Relaxed structures from a DFT study of an O vacancy near the interface of amorphous Al2O3 on amorphous InGa3Zn2O8

They can include metastable forms and reference structures, such as a clean host or a free molecule. Learned potentials proposed many of the starting structures, and made any amorphous part.

A periodic cell (Al104Ga60In20O315Zn40, charge +1, net moment 1 μB), relaxed in HSE06:
539
Lattice="11 11 0 -11 11 0 0 0 25.3497" pbc="T T T"
Ga -2.629 3.953 0.221
O -3.15 9.377 0.22
O 7.848 9.351 0.235
Ga -2.634 14.885 0.177
O 0.282 9.889 0.262
O 0.27 20.894 0.277
In 2.534 3.918 0.431
In 2.552 14.882 0.379
O -5.392 7.199 0.715
O 5.608 7.187 0.693
Zn -3.48 11.331 0.692
Zn 7.485 11.287 0.703
Zn -7.415 11.695 0.68
Zn 3.591 11.654 0.68
Ga -1.424 9.088 0.898
Ga 5.54 16.243 0.941
Ga -1.423 20.081 0.917
Ga 3.486 7.343 1.01
Ga -5.438 16.255 1.006
Ga 3.428 18.327 0.977
O -2.066 16.441 1.109
O 3.683 16.459 1.107
O -2.049 5.5 1.153
O 3.702 5.47 1.157
In -0.019 6.199 1.228
O 1.532 7.712 1.184
O -5.184 14.227 1.224
O 5.776 14.174 1.191
In -0.041 17.177 1.216
O 1.502 18.704 1.168
O -1.943 13.781 1.502
O -2.033 2.87 1.598
Zn -0.087 2.876 1.644
Zn 0.01 13.868 1.599
O 0.331 0.992 1.728
O 0.386 11.975 1.706
O -8 13.32 1.695
O 2.956 13.289 1.674
O -7.727 10.136 1.759
O 3.304 10.081 1.752
Zn -9.565 9.677 1.882
Zn 1.45 9.676 1.869
O -2.019 10.541 2.122
O 8.966 10.527 2.149
O 6.265 11.341 2.239
O -4.691 11.422 2.224
O 0.742 4.476 2.31
O -1.137 7.816 2.309
O -1.134 18.783 2.308
O 0.712 15.485 2.356
Ga 6.031 13.101 2.617
O -7.09 7.814 2.747
Ga -4.93 13.163 2.659
Zn -2.734 17.385 2.695
O -5.029 5.516 2.78
Zn -2.699 6.436 2.761
O 3.963 7.79 2.822
O -4.998 16.559 2.862
O -3.767 8.008 3.098
Ga -0.692 11.377 3.076
Ga 10.281 11.386 3.12
O 7.279 7.96 3.205
Zn -2.163 14.591 3.171
Zn -2.343 3.712 3.258
Ga -5.403 7.297 3.301
In -3.72 10.013 3.446
Ga 5.628 7.323 3.536
Ga 3.865 9.827 3.468
Ga -7.158 9.898 3.466
In 7.294 9.983 3.483
Ga -8.145 13.046 3.478
Ga 2.817 13.004 3.461
O 0.385 9.846 3.578
O 0.365 20.839 3.584
O 0.9 6.736 3.879
Ga -0.313 8.104 3.944
O 7.264 13.486 3.928
O -6.316 13.612 3.911
O 4.629 13.564 3.853
Zn 4.75 15.598 3.903
O 0.947 17.749 3.91
Ga -0.313 19.08 3.949
Ga 1.225 4.816 4.047
O -3.666 13.54 3.958
Zn -6.236 15.652 3.979
O 2.916 11.336 4.145
Ga 1.221 15.848 4.085
O -8.109 11.386 4.163
O -0.988 12.815 4.229
O -2.126 16.186 4.156
O -1.016 1.825 4.278
O -2.334 5.264 4.305
Zn 2.752 7.115 4.305
Zn 2.802 18.15 4.307
O 5.425 9.587 4.4
O -5.581 9.759 4.379
O 1.734 2.949 4.572
O 3.049 5.208 4.616
O 1.726 13.935 4.583
O 3.07 16.202 4.676
O -2.402 10.671 4.938
O -8.046 8.938 5.023
O 8.598 10.68 4.968
O -5.896 7.224 5.133
O 2.94 8.876 5.059
Zn 1.61 10.328 5.098
Zn -9.41 10.357 5.1
Ga -2.682 12.505 5.185
Ga 8.275 12.528 5.182
O 5.162 7.117 5.365
O -0.991 8.059 5.623
Ga -5.505 13.51 5.615
Ga 5.449 13.481 5.555
O 5.878 15.279 5.627
O -0.973 19.038 5.635
O 0.442 4.7 5.764
Zn -0.159 13.806 5.778
O -5.004 15.314 5.752
O 0.496 15.697 5.834
Zn -0.345 2.904 5.856
Ga 4.556 8.77 6.044
Ga -6.381 8.866 5.963
O 6.585 12.136 6.031
In -2.978 15.78 5.971
O -4.344 12.191 6.112
In -3.209 4.978 6.207
Zn 4.811 16.892 6.431
O -2.294 2.849 6.494
In 2.364 3.87 6.478
Zn -0.292 6.349 6.539
O -2.153 13.809 6.478
In 2.449 14.913 6.518
Zn -0.287 17.352 6.593
Zn 4.902 5.746 6.726
In -1.947 9.565 6.685
In 9.164 9.625 6.711
O 0.61 10.371 6.693
O 4.028 13.449 6.744
O 0.57 21.307 6.689
O -6.947 13.52 6.757
O 4.527 10.383 7.013
O -6.456 10.462 6.982
O -3.944 9.18 7.229
O 7.126 9.22 7.258
Ga 6.285 10.847 7.321
O 0.916 2.475 7.443
Ga -4.692 10.85 7.386
O 1.025 13.483 7.439
O -1.958 16.775 7.381
O -1.829 5.736 7.457
O 1.197 7.163 7.487
O 1.302 18.057 7.499
O 3.357 5.146 7.686
O -4.687 6.029 7.661
Zn 1.594 11.633 7.739
O 3.633 16.111 7.749
O -6.771 8.06 7.783
Ga 0.801 8.862 7.795
Zn -9.509 11.611 7.775
Ga 0.868 19.764 7.77
O 4.201 8.053 7.93
O -2.172 11.256 8.048
O 8.894 11.29 8.107
O 5.997 6.032 8.296
O -0.932 8.98 8.527
Ga 4.456 12.942 8.451
Ga -6.558 12.975 8.452
In -2.892 13.19 8.489
In 8.062 13.241 8.505
O -0.867 19.864 8.479
Zn 2.754 6.744 8.568
Ga -7.117 9.799 8.654
Ga 3.856 9.79 8.74
O -4.873 12.214 8.692
O 6.14 12.179 8.657
Zn 2.877 17.716 8.707
In -4.806 7.824 8.802
In 6.284 8 8.809
O -8.945 9.555 8.88
O 3.189 11.725 8.903
O -7.844 11.776 8.882
O 2.018 9.514 8.967
Ga 5.466 15.845 8.959
O -3.862 4.011 9.07
Ga 0.364 2.755 9.217
Zn -2.196 5.186 9.247
Ga 0.433 13.722 9.209
Zn -2.107 16.113 9.181
O -3.708 14.921 9.256
O -1.268 14.22 9.499
O -1.341 3.261 9.556
O -5.489 9.72 9.615
Ga -5.295 15.748 9.56
O 0.265 0.892 9.715
O 5.486 9.748 9.697
Ga -1.378 10.898 9.738
O 0.272 11.858 9.671
O -6.503 14.294 9.741
O 4.507 14.306 9.663
Ga 9.603 10.97 9.819
O 1.612 3.934 9.886
O -3.143 7.22 9.948
O 1.641 14.943 9.865
Ga -1.448 18.928 9.938
O -6.109 6.313 9.973
Ga -1.452 7.92 9.956
O -3.177 18.384 10.018
O -0.714 6.299 10.278
O -0.848 17.24 10.258
Zn -9.059 11.05 10.357
Zn 1.922 11.056 10.376
O -2.738 12.01 10.532
Zn -4.682 11.276 10.556
Zn 6.317 11.312 10.576
O 8.229 12.055 10.578
O 2.166 17.898 10.665
O 2.523 6.863 10.757
Ga 3.05 3.287 10.876
Ga 3.108 14.341 10.854
O -1.207 9.48 11.018
O -1.202 20.493 11.007
In 0.811 5.385 11.248
In 0.752 16.388 11.199
O -8.013 9.784 11.326
O 3.03 9.829 11.346
O -8.563 12.696 11.548
O 2.445 12.742 11.525
In -1.824 2.64 11.699
In -1.838 13.615 11.656
Zn -3.268 17.324 11.728
Zn -3.233 6.328 11.772
Ga 4.17 6.366 11.843
Ga 4.384 17.396 11.758
Ga 2.18 19.291 11.921
Ga 2.244 8.364 12.003
O -0.016 3.587 12.098
O -2.8 4.493 12.147
O 3.461 4.611 12.113
O -5.671 12.015 12.068
O 5.328 12.092 12.064
O -0.034 14.564 12.067
O -2.823 15.489 12.131
O 3.573 15.668 12.053
O 5.886 7.019 12.19
O -4.97 6.972 12.4
Zn -7.301 11.111 12.542
Zn 3.705 11.199 12.549
O -0.707 1.074 12.826
Ga 1.08 1.48 12.841
O -0.701 12.072 12.82
Ga 1.078 12.518 12.817
Ga -1.16 9.106 12.865
O -2.62 18.856 12.938
Ga -1.206 20.077 12.856
O -2.527 7.862 12.961
O 0.627 8.312 12.979
O 3.467 18.479 13.013
O 0.584 19.305 12.97
O 3.417 7.497 13.15
O 0.746 5.648 13.329
O 0.691 16.64 13.293
Ga -4.804 12.851 13.42
Ga 6.202 12.897 13.428
Ga 6.61 8.265 13.473
O -9.013 11.006 13.532
O 1.993 11.04 13.525
Ga -4.279 8.265 13.559
O -2.962 13.118 13.594
O 8.045 13.132 13.615
O -5.008 14.665 13.664
O 6.014 14.701 13.701
Al -3.154 4.118 13.84
O -4.442 10.056 13.803
O 6.491 10.055 13.766
Zn -6.878 15.103 13.826
Al -3.17 15.092 13.819
Al 0.147 15.064 13.837
Zn 4.138 15.164 13.792
Al 0.177 4.066 13.869
O 1.381 2.771 14.049
O 1.371 13.795 14.039
Al 0.75 7.074 14.305
Al 0.722 18.059 14.27
O -1.275 10.032 14.444
O 9.698 10.016 14.431
O -1.452 4.05 14.6
Ga 9.442 11.95 14.578
Ga -1.547 11.956 14.577
O -1.468 15.04 14.588
O -3.489 5.629 14.802
O -3.513 16.61 14.772
Al -7.249 7.512 14.853
Al 3.735 7.516 14.964
O 4.215 16.724 15.039
O 4.196 5.702 15.055
O -5.208 7.625 15.114
O 5.775 7.605 15.071
O -7.584 9.308 15.121
O -5.469 12.369 15.132
O 5.52 12.38 15.123
O 3.405 9.332 15.157
Al -8.954 10.462 15.18
Al 2.049 10.491 15.179
O -0.655 7.301 15.308
Al 6.466 10.85 15.312
Al -4.511 10.851 15.343
O 2.097 17.825 15.29
O -0.671 18.282 15.285
O 2.081 6.82 15.378
O 3.317 3.423 15.545
O 3.319 14.45 15.519
Al -5.106 5.806 15.642
Al -5.116 16.785 15.63
Al -2.206 6.506 15.739
Al -2.225 17.492 15.71
Al 1.502 2.507 15.829
Al 1.502 13.53 15.821
O -0.442 1.915 15.872
O 0.847 4.291 15.861
Al 2.541 5.123 15.886
Al -1.015 9.008 15.947
O -2.915 11.393 15.911
O 8.063 11.389 15.891
O -0.435 12.924 15.867
O 0.841 15.306 15.869
Al 2.544 16.146 15.866
Al -1.021 19.988 15.924
O 0.709 9.671 16.049
O 0.699 20.647 16.042
O -2.691 8.229 16.109
O -8.679 11.954 16.061
O 2.33 11.98 16.061
O -2.692 19.215 16.101
Al -6.176 13.695 16.194
Al 4.82 13.719 16.182
Al -1.142 3.575 16.382
Al -1.139 14.582 16.376
O -5.221 9.807 16.545
O 5.782 9.796 16.523
O -5.138 15.123 16.484
O 5.86 15.142 16.494
Al 6.645 8.217 16.736
Al -4.359 8.223 16.757
Al -6.884 9.356 16.77
Al 4.117 9.383 16.798
O -1.948 5.195 16.937
O -1.962 16.196 16.919
O -2.837 2.883 16.959
O -6.901 7.641 17.021
O 4.084 7.651 17.004
O -2.834 13.882 16.958
O -4.249 6.385 17.187
O -4.268 17.381 17.166
Al -3.616 4.434 17.368
Al -3.617 15.426 17.361
Al -2.949 12.223 17.483
Al 8.044 12.217 17.467
O 2.647 5.29 17.628
O -8.06 10.197 17.646
O 2.643 16.31 17.609
O 2.944 10.224 17.67
O -6.612 12.938 17.68
O 4.395 12.961 17.674
O 1.626 2.577 17.774
Al 1.196 9.643 17.785
O 1.627 13.591 17.774
Al 1.19 20.623 17.781
Al -8.242 12.026 17.927
Al 2.764 12.054 17.927
Al 2.915 6.971 18.146
O -0.723 9.138 18.116
O -0.718 20.125 18.123
O -0.583 3.488 18.196
O 1.478 7.976 18.242
O -0.591 14.492 18.192
Al 2.933 17.977 18.157
O 1.48 18.962 18.249
O -4.372 11.627 18.341
O 6.625 11.619 18.33
Al 1.271 4.338 18.368
Al 1.275 15.353 18.351
Al 0.013 1.818 18.534
O -4.068 8.541 18.485
O 6.923 8.533 18.468
O -1.543 11.84 18.481
O 9.455 11.831 18.464
Al 0.014 12.829 18.54
O 0.215 5.747 18.602
O -10.018 11.224 18.583
O 0.98 11.239 18.587
O 0.206 16.745 18.6
Al -3.659 6.84 18.945
Al -3.667 17.834 18.934
Al -1.444 5.077 18.955
Al -0.163 7.454 18.963
Al -1.448 16.074 18.958
Al -0.167 18.448 18.97
O -3.397 4.792 19.088
O -1.913 6.879 19.083
O -3.405 15.792 19.079
O -1.922 17.872 19.088
Al -5.779 12.553 19.224
Al 5.234 12.559 19.215
Al -1.446 10.275 19.346
Al 9.561 10.272 19.338
Al -4.531 10.068 19.405
Al 6.469 10.058 19.401
O -6.196 9.367 19.635
O 4.794 9.366 19.613
O -7.522 11.936 19.679
O 3.49 11.956 19.675
O 3.543 6.801 19.767
O 3.563 17.8 19.775
O 1.968 4.252 20.082
O -4.942 6.445 20.106
O 6.04 6.441 20.088
O -4.956 13.916 20.135
O 6.065 13.912 20.141
O 1.989 15.261 20.067
O 0.566 1.912 20.245
O -2.938 10.107 20.226
O 8.068 10.101 20.21
O 0.57 12.921 20.251
Al -9.916 11.166 20.477
Al 1.077 11.172 20.478
Al -4.78 15.703 20.528
Al 6.244 15.702 20.532
Al -5.999 7.845 20.625
Al 4.989 7.843 20.611
O -8.813 9.749 20.595
O 2.188 9.759 20.59
O -5.2 11.467 20.63
O 5.81 11.462 20.62
O -1.128 4.713 20.676
O 0.272 7.513 20.681
Al -7.135 10.469 20.684
Al 3.867 10.478 20.663
O -1.125 15.702 20.678
O 0.269 18.5 20.688
Al 3.028 5.504 20.823
O -0.466 10.344 20.774
Al 3.044 16.506 20.828
O -0.465 21.344 20.772
Al 1.42 14.045 21.239
Al 1.389 3.039 21.255
O 4.448 4.6 21.392
O 4.465 15.599 21.397
Al 0.129 5.84 21.529
Al 1.815 8.161 21.526
O 6.34 8.631 21.54
Al -4.348 12.823 21.485
Al 6.677 12.81 21.48
Al 0.142 16.825 21.538
Al 1.814 19.158 21.531
O -4.656 8.623 21.577
O 1.885 6.262 21.922
O -7.314 8.22 21.873
O 3.679 8.211 21.867
Al -3.297 9.595 21.888
Al 7.71 9.583 21.869
O 1.9 17.269 21.923
O -3.724 4.88 22.041
O -2.671 13.352 21.956
O 8.347 13.351 21.983
O -3.734 15.881 22.027
Al -2.054 15.213 22.128
Al -2.032 4.224 22.151
O 2.784 13.442 22.249
O -9.903 11.416 22.272
O 1.095 11.415 22.276
O -8.238 13.459 22.266
O 0.487 3.989 22.395
O 0.544 15.013 22.382
O -6.998 10.946 22.49
O 4.009 10.933 22.47
Al -0.282 10.182 22.586
Al 4.235 14.37 22.648
Al -0.283 21.185 22.584
O -1.812 9.068 22.714
Al -6.79 14.393 22.667
O -1.813 20.057 22.705
O -1.134 6.043 22.762
O -3.804 11.118 22.85
O 7.203 11.102 22.835
O 5.716 13.427 22.846
O -5.303 13.454 22.848
O -1.125 17.024 22.774
O 0.911 8.835 23.034
Al -8.434 11.83 23.046
Al 2.577 11.816 23.033
O 0.903 19.838 23.035
Al -4.345 5.781 23.442
O -5.908 6.422 23.429
O 5.085 6.408 23.395
Al -4.354 16.767 23.439
Al -1.67 7.483 23.538
Al -6.709 7.937 23.475
Al 4.287 7.919 23.469
Al -5.534 10.835 23.525
Al 5.471 10.812 23.501
Al -2.465 12.386 23.453
Al 8.528 12.358 23.466
Al -1.672 18.473 23.531
O -0.972 11.483 23.867
O 10.03 11.474 23.87
O -1.658 14.732 23.904
O -1.674 3.785 23.951
O -3.34 7.127 24.031
Al 0.103 14.964 24.043
O -3.344 18.114 24.015
Al 0.094 3.971 24.071
O 5.471 9.147 24.109
O -5.539 9.167 24.133
O -6.897 14.487 24.429
O 4.126 14.469 24.406
O 2.979 8.025 24.646
O 2.961 19.035 24.633
O 2.175 11.523 24.686
O -8.847 11.553 24.7
O -4.3 4.602 24.836
Al 1.147 8.386 24.773
Al -5.24 13.621 24.774
Al 5.773 13.571 24.768
O -4.311 15.585 24.821
Al 1.124 19.395 24.773
O 5.187 11.838 24.913
O -5.814 11.878 24.924
O -3.425 12.936 24.85
O 7.581 12.893 24.87
O 0.979 5.157 25.008
O -0.651 7.706 24.979
Al -4.357 8.203 25.048
Al 6.646 8.188 25.035
O 0.611 13.58 25.021
O 0.97 16.132 25.019
O -0.664 18.705 24.977
O 0.564 2.595 25.067
Al 0.44 0.752 25.216
Al 0.459 11.737 25.189
